Relaxed point defects in MgCu2O4 (I41/a)

Each is one defect in a periodic cell, named by the atoms that it adds and removes. Nearby atoms may have rearranged, and its site needn't be the most stable one. Unless it was free, the lattice is the bulk crystal's, which may come from another functional.

One O vacancy (Cu24Mg12O47, charge +2), relaxed in r2SCAN:
83
Lattice="-8.0524 2.6841 -4.6565 -2.6841 8.0524 4.6565 2.6841 8.0524 -4.6565" pbc="T T T"
O -4.33 10.355 -8.446
Cu -4.056 9.331 -7.007
Cu -6.675 9.392 -7.002
Cu -1.366 9.409 -6.964
Cu -6.691 14.728 -6.981
O -6.223 7.774 -6.293
O -6.164 13.095 -6.292
O -6.986 4.88 -5.385
O -3.852 8.665 -5.371
O -6.945 10.236 -5.385
O -1.64 10.254 -5.353
O -6.945 15.572 -5.362
Cu -5.379 5.363 -4.659
Cu -5.413 8.028 -4.666
Cu -0.007 8.053 -4.658
Cu -5.344 13.387 -4.671
Cu -5.405 10.625 -4.565
Cu -5.352 16.098 -4.646
O -3.769 5.878 -3.962
O -3.809 11.228 -4.022
O -6.954 12.903 -3.953
O -1.581 12.922 -3.953
O -6.989 7.518 -3.934
O -1.609 7.552 -3.939
Mg -8.121 4.125 -3.735
Mg -2.668 4.032 -3.48
Mg -8.102 9.359 -3.453
Mg -8.079 14.719 -3.529
Mg -2.641 9.417 -3.425
O -4.531 8.324 -3.077
O 0.872 8.311 -3.054
O -4.517 13.692 -3.061
O -4.563 2.97 -2.996
O -6.227 5.069 -3.037
O -0.833 5.113 -3.049
O -6.28 10.451 -2.968
O -0.819 10.482 -3.037
O -6.201 15.79 -3.033
Cu -4.004 6.74 -2.354
Cu -4.017 12.088 -2.37
Cu -6.699 6.681 -2.322
Cu -1.325 6.717 -2.323
Cu -6.739 12.091 -2.325
Cu -1.327 12.083 -2.331
O -3.525 10.482 -1.656
O -1.874 2.942 -1.638
O -3.445 5.16 -1.636
O -7.188 8.286 -1.596
O -1.817 8.323 -1.61
O -8.946 10.458 -1.56
O -7.222 13.694 -1.62
O -1.849 13.679 -1.623
O -3.553 15.853 -1.602
Mg -0.025 4.039 -1.212
Mg 0.014 9.397 -1.152
Mg -5.164 4.154 -1.125
Mg -5.36 9.391 -1.095
Mg -5.345 14.73 -1.117
O -6.42 5.839 -0.721
O -1.048 5.889 -0.7
O -4.275 7.568 -0.738
O -6.508 11.232 -0.706
O -1.077 11.244 -0.717
O -4.278 12.897 -0.736
Cu -2.703 2.692 -0.011
Cu -2.649 5.384 0.007
Cu -2.673 8.053 -0.006
Cu -2.69 10.729 -0.028
Cu -2.679 13.415 -0.009
Cu -8.104 10.761 0.05
O -1.102 3.22 0.681
O -1.072 8.526 0.734
O -6.45 8.576 0.732
O -4.299 10.234 0.684
O -1.066 13.927 0.693
Mg -5.358 6.721 1.168
O -1.844 5.603 1.643
O -3.535 7.792 1.595
O -1.857 10.969 1.594
Cu -4.047 9.396 2.3
Cu -1.362 9.372 2.333
Mg -2.715 6.703 3.456
O -3.782 8.563 3.917

One O vacancy (Cu24Mg12O47, charge +1, atomic moments summing to 0.9 μB), relaxed in r2SCAN:
83
Lattice="-8.0524 2.6841 -4.6565 -2.6841 8.0524 4.6565 2.6841 8.0524 -4.6565" pbc="T T T"
O -4.343 10.401 -8.383
Cu -6.676 9.391 -7.016
Cu -1.364 9.401 -6.971
Cu -6.696 14.737 -6.978
Cu -4.052 9.376 -6.922
O -6.214 7.779 -6.287
O -6.171 13.099 -6.298
O -6.99 4.895 -5.384
O -6.944 10.234 -5.412
O -1.624 10.235 -5.357
O -6.958 15.575 -5.358
O -3.796 8.584 -5.331
Cu -5.378 5.367 -4.656
Cu -0.009 8.049 -4.666
Cu -5.352 13.388 -4.673
Cu -5.396 8.034 -4.65
Cu -5.379 10.636 -4.629
O -3.77 11.234 -4.06
O -3.769 5.872 -3.952
O -1.575 12.928 -3.952
O -6.99 7.528 -3.937
O -1.605 7.543 -3.941
O -6.959 12.901 -3.949
Mg -8.119 4.127 -3.714
Mg -2.677 4.027 -3.5
Mg -2.672 9.403 -3.46
Mg -8.057 14.742 -3.504
Mg -8.076 9.365 -3.449
O -0.838 5.107 -3.057
O 0.86 8.314 -3.064
O -4.522 13.684 -3.065
O -4.553 2.974 -2.984
O -6.225 5.083 -3.032
O -4.548 8.317 -3.042
O -6.264 10.451 -2.993
O -0.827 10.477 -3.047
O -6.207 15.83 -3.038
Cu -4.018 12.075 -2.39
Cu -6.705 6.696 -2.323
Cu -4.009 6.73 -2.34
Cu -1.325 6.712 -2.326
Cu -6.735 12.073 -2.32
Cu -1.332 12.077 -2.337
O -3.525 10.474 -1.666
O -1.862 2.944 -1.638
O -3.451 5.146 -1.627
O -7.203 8.301 -1.605
O -1.82 8.316 -1.609
O -7.22 13.683 -1.618
O -1.853 13.675 -1.632
O -3.549 15.842 -1.616
O -8.965 10.465 -1.528
Mg -0.009 4.048 -1.214
Mg 0.022 9.385 -1.159
Mg -5.365 14.743 -1.15
Mg -0.038 14.749 -1.188
Mg -5.182 4.14 -1.099
Mg -5.379 9.4 -1.129
O -4.282 12.891 -0.751
O -6.427 5.853 -0.719
O -1.047 5.884 -0.705
O -4.276 7.561 -0.727
O -6.511 11.228 -0.691
O -1.076 11.233 -0.728
Cu -2.696 2.688 -0.013
Cu -2.644 5.383 0.009
Cu -2.672 8.049 0
Cu -8.048 8.056 0.008
Cu -2.687 10.724 -0.035
Cu -2.684 13.41 -0.019
Cu -8.117 10.772 0.08
O -1.102 3.225 0.685
O -1.069 8.517 0.743
O -6.455 8.576 0.722
O -4.295 10.233 0.68
O -1.07 13.917 0.683
Mg -5.368 6.721 1.166
O -1.836 5.615 1.643
O -3.536 7.79 1.6
O -1.848 10.969 1.586
Cu -4.044 9.397 2.299
Cu -1.362 9.374 2.341
O -3.783 8.565 3.916

One Cu vacancy (Cu23Mg12O48, charge -3), loosely relaxed in r2SCAN:
83
Lattice="-8.0524 2.6841 -4.6565 -2.6841 8.0524 4.6565 2.6841 8.0524 -4.6565" pbc="T T T"
Mg -5.327 12.05 -8.045
Cu -4.023 9.453 -6.982
Cu -6.705 14.748 -6.972
O -4.421 11.077 -6.36
O -6.21 7.802 -6.252
O -6.198 13.123 -6.291
Mg -2.733 12.051 -5.739
O -6.974 4.888 -5.377
O -3.765 8.617 -5.351
O -7.069 10.157 -5.367
O -1.58 10.243 -5.374
O -6.988 15.568 -5.349
Cu -5.361 5.414 -4.688
Cu -5.346 13.286 -4.674
Cu -0.009 8.058 -4.641
Cu -5.396 8.189 -4.641
Cu -5.38 16.059 -4.627
O -3.754 5.906 -3.965
O -6.977 12.857 -3.964
O -6.976 18.269 -3.967
O -6.977 7.57 -3.937
O -1.618 7.578 -3.928
O -3.671 11.316 -3.946
O -1.593 12.928 -3.94
Mg -8.008 9.422 -3.572
Mg -2.778 9.483 -3.569
Mg -2.68 4.048 -3.513
Mg -8.015 14.749 -3.469
Mg -2.711 14.745 -3.504
O -4.489 2.942 -3.061
O -6.181 5.136 -3.07
O -4.531 13.671 -3.062
O -0.838 5.116 -3.036
O 0.84 8.325 -3.026
O -4.543 8.35 -3.024
O -6.319 10.397 -2.957
O -0.818 10.472 -3.048
O -6.224 15.841 -3.003
Cu -4.012 12.075 -2.35
Cu -6.713 6.711 -2.328
Cu -4.036 6.726 -2.341
Cu -1.347 6.724 -2.323
Cu 1.323 6.714 -2.306
Cu -6.72 12.02 -2.334
Cu -1.343 12.066 -2.335
O -7.201 13.685 -1.655
O -1.82 2.958 -1.619
O -3.54 5.111 -1.626
O -7.245 8.288 -1.589
O -1.871 8.318 -1.611
O -8.935 10.479 -1.599
O -3.529 10.465 -1.631
O -1.85 13.675 -1.621
O -3.54 15.834 -1.603
Mg -5.413 9.423 -1.271
Mg 0.022 4.046 -1.151
Mg -5.41 14.776 -1.189
Mg 0.09 9.307 -1.089
Mg -0.008 14.741 -1.143
O -1.087 0.501 -0.707
O -6.448 5.852 -0.72
O -1.096 5.862 -0.717
O -4.319 7.553 -0.719
O -1.071 11.211 -0.729
O -6.447 11.255 -0.693
O -4.307 12.926 -0.707
Cu -2.661 2.689 -0.001
Cu -2.687 5.369 -0.001
Cu -2.712 8.048 -0.002
Cu -8.054 10.737 -0.002
Cu -2.679 10.732 -0.017
Cu -2.686 13.421 -0.001
O -1.055 3.185 0.717
O -6.451 8.534 0.72
O -1.11 8.548 0.716
O -4.285 10.236 0.707
O -1.066 13.917 0.707
O -1.833 5.626 1.625
O -3.553 7.779 1.618
O -1.832 11.009 1.602
Cu -6.704 9.39 2.326
Cu -4.028 9.395 2.328
Cu -1.353 9.401 2.329

One interstitial Cu atom (Cu25Mg12O48, charge +3), relaxed in r2SCAN:
85
Lattice="-8.0524 2.6841 -4.6565 -2.6841 8.0524 4.6565 2.6841 8.0524 -4.6565" pbc="T T T"
Mg -5.365 12.083 -8.102
Cu -6.673 9.392 -6.993
Cu -4.048 9.429 -6.995
O -6.183 7.796 -6.254
O -4.569 11.019 -6.263
O -6.155 13.172 -6.256
Mg -2.755 12.08 -5.706
O -7.026 4.892 -5.449
O -3.76 8.638 -5.367
O -6.976 10.199 -5.366
O -1.567 10.249 -5.397
O -6.94 15.595 -5.382
Cu -5.478 5.496 -4.759
Cu -5.357 8.119 -4.641
Cu -0.016 8.057 -4.647
Cu -5.4 10.754 -4.641
Cu -5.353 13.418 -4.612
O -3.885 6.1 -4.051
O -3.798 11.3 -3.956
O -6.957 12.882 -3.951
O -1.62 12.895 -3.988
O -7.066 18.279 -3.972
O -6.953 7.585 -3.91
O -1.613 7.557 -3.932
Mg -2.682 9.413 -3.579
Mg -3.608 4.258 -3.503
Mg -2.723 14.727 -3.502
Mg -7.978 14.762 -3.508
Mg -8.054 9.404 -3.446
O -6.212 5.138 -3.102
O -0.792 10.465 -3.142
O -4.775 2.823 -2.993
O -0.539 5.265 -2.96
O 0.844 8.31 -3.038
O -4.541 8.414 -3.024
O -6.214 10.497 -3.005
O -6.195 15.871 -3.034
O -4.546 13.64 -2.931
Cu -1.287 12.051 -2.407
Cu -9.372 6.7 -2.333
Cu -6.702 6.716 -2.309
Cu -4.061 6.807 -2.35
Cu -1.345 6.761 -2.303
Cu -3.99 12.02 -2.287
Cu -6.729 12.097 -2.313
Cu -4.043 17.402 -2.323
O -1.635 2.947 -1.729
O -3.571 5.151 -1.688
O -3.419 10.389 -1.744
O -8.936 10.472 -1.652
O -1.807 13.633 -1.658
O -7.25 13.722 -1.681
O -7.207 8.316 -1.598
O -1.861 8.326 -1.597
O -3.523 15.819 -1.599
Mg -5.4 9.394 -1.228
Mg 0.103 9.352 -1.202
Mg -5.444 14.861 -1.214
Mg 0.069 4.104 -0.888
O -0.932 11.198 -0.837
O -1.106 0.506 -0.714
O -6.445 5.879 -0.685
O -1.112 5.904 -0.695
O -4.297 7.554 -0.708
O -6.524 11.294 -0.648
O -4.144 12.713 -0.521
Cu -2.467 10.531 -0.196
Cu -2.635 2.702 -0.08
Cu -2.712 5.359 -0.037
Cu -2.683 7.984 0.015
Cu -8.035 8.051 0.009
Cu -8.162 10.699 -0.023
Cu -2.523 13.469 -0.017
O -4.129 10.035 0.601
O -1.059 3.182 0.703
O -6.432 8.538 0.728
O -1.074 8.522 0.696
O -0.951 13.96 0.677
Cu -3.971 11.755 1.203
O -1.766 10.967 1.452
O -1.866 5.589 1.588
O -3.532 7.669 1.632
Cu -3.973 9.276 2.301
Cu -1.339 9.396 2.277
Mg -2.655 6.681 3.472

One interstitial Cu atom (Cu25Mg12O48, charge +2, atomic moments summing to 1 μB), relaxed in r2SCAN:
85
Lattice="-8.0524 2.6841 -4.6565 -2.6841 8.0524 4.6565 2.6841 8.0524 -4.6565" pbc="T T T"
Mg -5.373 12.075 -8.119
Cu -6.67 9.39 -6.992
Cu -4.045 9.421 -6.995
O -6.181 7.792 -6.252
O -4.563 11.014 -6.266
O -6.163 13.162 -6.261
Mg -2.749 12.072 -5.701
O -7.027 4.887 -5.447
O -3.754 8.623 -5.37
O -6.975 10.202 -5.367
O -1.57 10.244 -5.391
O -6.938 15.592 -5.385
Cu -5.475 5.487 -4.757
Cu -5.352 8.114 -4.642
Cu -0.006 8.059 -4.642
Cu -5.395 10.753 -4.644
Cu -5.354 13.422 -4.623
O -3.884 6.086 -4.046
O -3.794 11.295 -3.956
O -6.956 12.886 -3.951
O -1.621 12.89 -3.991
O -7.059 18.272 -3.972
O -6.953 7.586 -3.917
O -1.613 7.58 -3.927
Mg -2.682 9.424 -3.556
Mg -3.569 4.243 -3.502
Mg -8.054 9.401 -3.456
Mg -2.706 14.729 -3.503
Mg -7.99 14.764 -3.509
O -6.22 5.136 -3.105
O -0.801 10.463 -3.122
O -4.77 2.83 -2.994
O -0.541 5.298 -2.971
O 0.848 8.311 -3.033
O -4.535 8.41 -3.022
O -6.212 10.495 -3.008
O -4.542 13.666 -2.96
O -6.193 15.865 -3.036
Cu -1.295 12.057 -2.399
Cu -9.373 6.692 -2.336
Cu -6.703 6.716 -2.317
Cu -4.06 6.799 -2.349
Cu -1.336 6.781 -2.304
Cu -6.727 12.095 -2.317
Cu -3.999 12.052 -2.296
Cu -4.04 17.406 -2.321
O -1.708 2.914 -1.704
O -3.58 5.145 -1.685
O -3.443 10.421 -1.729
O -8.936 10.463 -1.65
O -1.799 13.648 -1.663
O -7.247 13.718 -1.68
O -7.199 8.318 -1.6
O -1.867 8.345 -1.595
O -3.513 15.824 -1.599
Mg -5.376 9.397 -1.205
Mg 0.084 9.358 -1.21
Mg -5.412 14.83 -1.204
Mg 0.053 4.099 -0.898
O -0.947 11.21 -0.823
O -1.088 0.48 -0.709
O -6.445 5.876 -0.697
O -1.11 5.901 -0.703
O -4.296 7.546 -0.709
O -6.524 11.291 -0.653
O -4.168 12.785 -0.573
Cu -2.487 10.544 -0.181
Cu -2.637 2.688 -0.063
Cu -2.711 5.355 -0.04
Cu -8.033 8.05 0.006
Cu -2.681 7.988 0.014
Cu -8.158 10.697 -0.023
Cu -2.537 13.484 -0.025
O -4.134 10.01 0.604
O -1.051 3.176 0.703
O -6.432 8.54 0.727
O -1.069 8.517 0.698
O -0.953 13.952 0.679
Cu -3.963 11.761 1.213
O -1.767 10.963 1.465
O -1.86 5.582 1.582
O -3.516 7.666 1.631
Cu -3.979 9.27 2.307
Cu -1.339 9.389 2.279
Mg -2.668 6.682 3.477

One interstitial Mg atom (Cu24Mg13O48, charge +2), relaxed in r2SCAN:
85
Lattice="-8.0524 2.6841 -4.6565 -2.6841 8.0524 4.6565 2.6841 8.0524 -4.6565" pbc="T T T"
O -4.322 10.326 -8.594
Cu -6.686 9.403 -6.977
Cu -4.074 9.408 -7.033
Cu -1.414 9.299 -6.883
O -6.224 7.773 -6.297
O -6.2 13.159 -6.316
O -4.504 10.97 -6.229
Mg -2.674 12.021 -5.808
O -3.705 8.36 -5.513
O -6.989 15.611 -5.497
O -6.97 4.897 -5.36
O -6.956 10.231 -5.355
O -1.605 10.199 -5.298
Cu -5.31 7.988 -4.708
Cu -5.325 13.379 -4.739
Cu -5.369 5.335 -4.639
Cu 0.013 8.1 -4.572
Cu -5.351 10.695 -4.634
Cu 0.009 10.738 -4.644
Mg -2.281 6.392 -4.513
O -6.919 7.543 -3.969
O -3.736 11.192 -3.951
O -6.916 12.936 -3.929
O -1.566 12.901 -3.903
O -3.829 5.671 -3.758
O -1.511 7.842 -3.634
Mg -8.2 14.75 -3.589
Mg -8.051 4.063 -3.5
Mg -8.002 9.383 -3.485
Mg -2.654 9.5 -3.369
Mg -2.746 3.836 -3.286
O -6.48 15.942 -3.317
O -4.419 13.628 -3.167
O -6.241 5.075 -3.06
O -1.012 5.298 -3.147
O -4.44 8.243 -3.089
O -4.549 2.855 -2.968
O 0.929 8.351 -3.012
O -6.183 10.454 -3.018
O -0.781 10.502 -2.997
Cu -6.678 6.703 -2.369
Cu -3.985 12.045 -2.369
Cu -9.394 12.092 -2.282
Cu -6.684 12.053 -2.307
Cu -1.299 12.088 -2.291
Cu -4.046 6.666 -2.234
Mg -5.535 14.845 -2.161
Cu -1.252 6.828 -2.142
O -1.855 2.928 -1.616
O -7.136 8.316 -1.643
O -8.873 10.496 -1.571
O -3.517 10.455 -1.622
O -7.115 13.674 -1.572
O -1.796 13.685 -1.61
O -3.528 5.072 -1.52
O -1.781 8.392 -1.414
O -3.717 15.716 -1.435
Mg -5.341 9.401 -1.18
Mg 0.009 4.004 -1.084
Mg 0.055 9.448 -1.11
O -6.41 5.841 -0.783
O -4.226 12.882 -0.77
O -1.105 0.494 -0.709
O -1.026 5.836 -0.657
O -4.274 7.58 -0.673
O -6.44 11.212 -0.678
O -1.094 11.251 -0.665
Cu -8.096 8.089 -0.117
Cu -2.65 5.365 0.042
Cu -8.048 10.733 0.041
Cu -2.712 10.725 0.015
Cu -2.631 13.42 -0.027
Cu -2.675 8.056 0.109
O -1.054 3.195 0.666
O -4.314 10.186 0.715
O -1.079 13.958 0.708
O -6.552 8.433 0.816
O -1.063 8.542 0.811
Mg -5.314 6.672 1.037
O -1.797 5.659 1.613
O -1.903 11.001 1.641
O -3.566 7.752 1.672
Cu -1.316 4.03 2.264
Cu -4.062 9.364 2.342
Mg -2.691 6.744 3.475

O in place of one Cu atom (Cu23Mg12O49, charge +1), loosely relaxed in r2SCAN:
84
Lattice="-8.0524 2.6841 -4.6565 -2.6841 8.0524 4.6565 2.6841 8.0524 -4.6565" pbc="T T T"
O -4.253 10.472 -8.22
Cu -6.664 9.423 -7.004
Cu -3.905 9.493 -6.699
O -6.178 7.833 -6.275
O -6.2 13.117 -6.32
O -4.048 11.093 -5.576
O -6.98 4.94 -5.379
O -1.507 10.192 -5.41
O -7.122 10.301 -5.371
O -3.686 8.458 -5.254
O -7.006 15.59 -5.326
Cu -5.352 5.404 -4.679
Cu 0.018 8.044 -4.677
Cu -5.38 13.36 -4.709
Cu -5.362 8.087 -4.628
Cu -5.413 16.144 -4.633
O -5.989 10.466 -4.458
O -3.607 11.029 -4.188
O -3.74 5.872 -3.973
O -1.615 12.913 -4.019
O -7.022 12.959 -3.991
O -1.559 7.5 -3.943
O -6.983 7.585 -3.944
Mg -8.074 4.147 -3.655
Mg -2.635 4.028 -3.54
Mg -2.655 9.285 -3.476
Mg -2.718 14.737 -3.53
Mg -8.035 14.81 -3.464
Mg -8.247 9.28 -3.399
O -0.819 5.097 -3.071
O 0.864 8.325 -3.066
O -6.498 10.409 -3.127
O -0.834 10.462 -3.079
O -4.563 13.642 -3.102
O -4.416 2.982 -3.041
O -6.166 5.144 -3.045
O -4.571 8.317 -2.999
O -6.237 15.973 -2.988
Cu -4.092 12.022 -2.452
Cu -4.001 6.725 -2.353
Cu -6.81 12.089 -2.396
Cu -1.379 12.064 -2.398
Cu -6.723 6.732 -2.334
Cu -1.31 6.691 -2.319
Cu 1.319 12.062 -2.3
O -3.397 5.148 -1.673
O -3.571 10.445 -1.713
O -1.878 13.662 -1.669
O -1.784 2.951 -1.626
O -7.285 8.31 -1.613
O -1.816 8.302 -1.605
O -7.202 13.7 -1.646
O -3.516 15.819 -1.638
O -9.038 10.477 -1.464
Mg -5.136 4.17 -1.314
Mg 0.024 4.069 -1.201
Mg -0.019 9.478 -1.195
Mg -5.358 14.737 -1.198
Mg -0.088 14.731 -1.236
Mg -5.39 9.337 -1.06
O -6.529 11.187 -0.805
O -1.124 11.253 -0.775
O -4.278 12.854 -0.784
O -6.457 5.888 -0.73
O -1.055 5.86 -0.689
O -4.282 7.524 -0.729
Cu -2.709 10.717 -0.069
Cu -2.642 2.68 -0.021
Cu -2.67 5.364 -0.009
Cu -2.692 8.035 0.001
Cu -2.685 13.404 -0.044
Cu -8.095 10.786 0.097
O -1.079 3.248 0.712
O -6.459 8.543 0.684
O -4.301 10.218 0.672
O -1.083 13.956 0.68
O -1.12 8.497 0.785
O -3.574 7.776 1.59
O -1.845 10.971 1.555
O -1.933 5.601 1.662
Cu -6.65 9.386 2.297
Cu -4.024 9.395 2.3
Cu -1.394 9.384 2.362
O -3.751 8.565 3.92

O in place of one Cu atom (Cu23Mg12O49, charge -1), loosely relaxed in r2SCAN:
84
Lattice="-8.0524 2.6841 -4.6565 -2.6841 8.0524 4.6565 2.6841 8.0524 -4.6565" pbc="T T T"
Mg -5.302 12.049 -8.078
Cu -6.673 9.418 -6.967
Cu -3.984 9.44 -7.012
Cu -6.716 14.734 -6.968
O -4.422 11.054 -6.399
O -6.185 7.822 -6.256
O -6.204 13.125 -6.283
Mg -2.75 12.041 -5.716
O -6.963 4.875 -5.37
O -3.731 8.588 -5.374
O -1.572 10.248 -5.393
O -6.98 15.58 -5.353
O -7.116 10.289 -5.342
Cu -5.352 5.387 -4.673
Cu -5.347 13.325 -4.671
Cu -5.339 8.119 -4.648
Cu -0.003 8.061 -4.646
Cu -5.37 16.069 -4.644
O -5.914 10.523 -4.51
O -3.75 5.888 -3.956
O -7.003 12.947 -3.976
O -1.602 12.927 -3.952
O -6.935 18.253 -4.002
O -6.959 7.585 -3.947
O -1.604 7.571 -3.923
O -3.654 11.295 -3.906
Mg -2.754 9.465 -3.577
Mg -2.667 4.046 -3.502
Mg -2.702 14.737 -3.487
Mg -8.021 14.776 -3.48
Mg -8.204 9.311 -3.423
O -6.4 10.423 -3.16
O -4.458 2.94 -3.117
O -6.184 5.143 -3.065
O -4.525 13.659 -3.053
O -0.831 5.118 -3.025
O -4.521 8.333 -3.021
O 0.845 8.316 -3.036
O -0.821 10.479 -3.036
O -6.199 15.829 -3.027
Cu -6.738 12.088 -2.401
Cu -6.708 6.724 -2.339
Cu -4.027 6.709 -2.335
Cu -1.339 6.719 -2.314
Cu -3.995 12.072 -2.327
Cu -1.358 12.085 -2.338
O -1.813 2.95 -1.605
O -3.534 5.098 -1.627
O -7.232 8.317 -1.612
O -1.838 8.314 -1.595
O -8.912 10.468 -1.644
O -3.545 10.454 -1.604
O -7.189 13.683 -1.635
O -1.85 13.689 -1.607
O -3.53 15.848 -1.605
Mg -0.027 9.471 -1.188
Mg -5.372 14.776 -1.189
Mg 0.021 4.035 -1.148
Mg -5.338 9.338 -1.078
Mg -0.008 14.756 -1.145
O -6.425 11.185 -0.827
O -1.078 0.499 -0.706
O -6.452 5.864 -0.726
O -1.083 5.858 -0.702
O -4.294 7.521 -0.706
O -1.101 11.262 -0.717
O -4.299 12.925 -0.693
Cu -8.017 10.717 -0.055
Cu -2.661 2.688 0.003
Cu -2.698 5.362 -0.007
Cu -2.699 8.048 0.006
Cu -2.695 10.741 0.004
Cu -2.692 13.431 0.014
O -1.058 3.181 0.725
O -6.438 8.525 0.709
O -1.111 8.564 0.721
O -4.295 10.226 0.721
O -1.074 13.942 0.729
O -1.894 5.597 1.64
O -3.543 7.782 1.621
O -1.837 11.018 1.619
Cu -6.69 9.399 2.308
Cu -4.021 9.39 2.338
Cu -1.356 9.406 2.328

O in place of one Cu atom (Cu23Mg12O49, charge +2, atomic moments summing to 0.9 μB), loosely relaxed in r2SCAN:
84
Lattice="-8.0524 2.6841 -4.6565 -2.6841 8.0524 4.6565 2.6841 8.0524 -4.6565" pbc="T T T"
O -4.232 10.478 -8.199
Cu -6.669 9.417 -7.019
Cu -3.884 9.469 -6.711
O -6.176 7.835 -6.283
O -6.183 13.102 -6.322
O -6.976 4.933 -5.378
O -1.537 10.224 -5.423
O -7.154 10.287 -5.384
O -4.012 11.109 -5.444
O -6.994 15.58 -5.324
O -3.681 8.46 -5.25
Cu -5.347 5.407 -4.69
Cu 0.023 8.047 -4.678
Cu -5.377 13.366 -4.707
Cu -5.368 8.085 -4.632
Cu -5.407 16.156 -4.637
O -6.042 10.418 -4.504
O -3.691 10.944 -4.148
O -3.74 5.889 -3.982
O -7.013 12.946 -4.004
O -1.649 12.877 -4.033
O -1.548 7.486 -3.944
O -6.989 7.584 -3.948
Mg -8.076 4.141 -3.695
Mg -2.625 4.03 -3.53
Mg -8.039 14.8 -3.468
Mg -2.622 9.216 -3.425
Mg -8.273 9.277 -3.358
O -6.5 10.41 -3.183
O -4.412 2.998 -3.055
O -0.804 5.095 -3.06
O -6.162 5.152 -3.053
O 0.867 8.323 -3.07
O -0.847 10.451 -3.078
O -4.553 13.665 -3.091
O -4.576 8.334 -3.003
O -6.234 15.974 -2.987
Cu -3.999 6.744 -2.361
Cu -6.813 12.086 -2.414
Cu -4.069 12.079 -2.394
Cu -1.38 12.055 -2.395
Cu -6.725 6.737 -2.337
Cu -1.307 6.687 -2.313
Cu 1.322 12.047 -2.297
O -3.378 5.168 -1.692
O -3.558 10.485 -1.701
O -7.196 13.698 -1.659
O -1.887 13.655 -1.672
O -1.794 2.95 -1.626
O -7.283 8.316 -1.617
O -1.82 8.301 -1.606
O -3.519 15.836 -1.638
O -9.045 10.462 -1.467
Mg -5.106 4.243 -1.412
Mg -0.098 14.725 -1.258
Mg 0.018 4.065 -1.191
Mg -0.021 9.482 -1.206
Mg -5.36 14.747 -1.179
Mg -5.383 9.339 -1.03
O -6.527 11.182 -0.829
O -1.108 11.26 -0.766
O -4.284 12.874 -0.753
O -6.455 5.889 -0.735
O -1.072 5.859 -0.678
O -4.282 7.526 -0.729
Cu -2.692 10.718 -0.057
Cu -2.66 2.681 -0.023
Cu -2.687 5.351 -0.013
Cu -2.691 8.032 0.003
Cu -2.673 13.411 -0.034
Cu -8.09 10.791 0.083
O -1.091 3.234 0.713
O -6.454 8.563 0.68
O -4.289 10.219 0.674
O -1.068 13.958 0.67
O -1.123 8.494 0.79
Mg -5.394 6.698 1.127
O -3.572 7.775 1.591
O -1.839 10.968 1.563
O -1.956 5.577 1.664
Cu -6.648 9.403 2.293
Cu -4.024 9.395 2.302
Cu -1.394 9.377 2.365
O -3.75 8.569 3.92

O in place of one Mg atom (Cu24Mg11O49, charge +2, atomic moments summing to 1.8 μB), loosely relaxed in r2SCAN:
84
Lattice="-8.0524 2.6841 -4.6565 -2.6841 8.0524 4.6565 2.6841 8.0524 -4.6565" pbc="T T T"
Cu -6.636 9.425 -7.021
Cu -3.976 9.311 -6.927
O -6.212 7.826 -6.269
O -4.481 10.913 -6.256
O -6.281 13.202 -6.249
Mg -2.72 12.05 -5.848
O -6.944 4.929 -5.398
O -1.607 10.185 -5.368
O -6.975 10.29 -5.443
O -3.763 8.51 -5.317
O -6.979 15.569 -5.317
Cu -5.341 5.388 -4.675
Cu -0.123 7.984 -4.725
Cu -5.37 10.726 -4.671
Cu -0.051 10.777 -4.657
Cu -5.393 13.411 -4.662
Cu -5.39 8.06 -4.637
Cu -5.371 16.068 -4.621
O 2.018 8.928 -4.006
O -6.804 17.998 -3.97
O -3.744 5.856 -3.932
O -1.664 7.538 -3.938
O -7.002 7.571 -3.941
O -3.776 11.213 -3.933
O -6.988 12.916 -3.931
O -1.603 12.912 -3.944
Mg -2.664 4.041 -3.472
Mg -8.068 9.419 -3.498
Mg -2.725 9.399 -3.454
Mg -8.058 14.759 -3.474
O 0.934 8.38 -3.204
O -6.239 10.47 -3.063
O -4.521 13.644 -3.052
O -4.493 2.952 -3.033
O -0.812 5.122 -3.024
O -6.072 5.19 -3.03
O -4.562 8.292 -3.015
O -0.88 10.472 -3.047
O -6.186 15.76 -2.992
Cu -6.751 6.708 -2.336
Cu -4.031 6.694 -2.312
Cu -1.329 6.718 -2.316
Cu -9.375 12.11 -2.323
Cu -6.712 12.069 -2.329
Cu -4.032 12.054 -2.32
Cu -1.365 12.077 -2.33
Cu 1.299 12.12 -2.291
O -3.6 15.8 -1.655
O -1.844 2.978 -1.6
O -3.511 5.103 -1.596
O -7.254 8.292 -1.6
O -1.826 8.321 -1.606
O -8.882 10.508 -1.597
O -3.552 10.451 -1.595
O -7.207 13.676 -1.621
O -1.831 13.688 -1.612
Mg -5.385 9.376 -1.195
Mg -5.385 14.707 -1.176
Mg 0.006 4.064 -1.137
Mg -0.016 9.47 -0.996
O -6.478 5.867 -0.726
O -1.081 5.914 -0.696
O -4.283 7.536 -0.7
O -6.436 11.257 -0.71
O -1.112 11.26 -0.706
O -4.264 12.903 -0.7
Cu -2.681 5.39 0.021
Cu -2.682 8.063 0.008
Cu -8.018 10.741 0.009
Cu -2.7 10.739 0.01
Cu -2.66 13.411 0.008
O -1.23 3.437 0.682
O -6.447 8.542 0.715
O -1.085 8.572 0.723
O -4.306 10.246 0.725
O -1.044 13.929 0.698
Mg -5.365 6.679 1.115
O -3.543 7.846 1.632
O -1.852 11.013 1.617
O -1.858 5.694 1.656
Cu -6.71 9.39 2.322
Cu -4.01 9.46 2.333
Mg -2.609 6.609 3.462
O -3.751 8.414 3.955
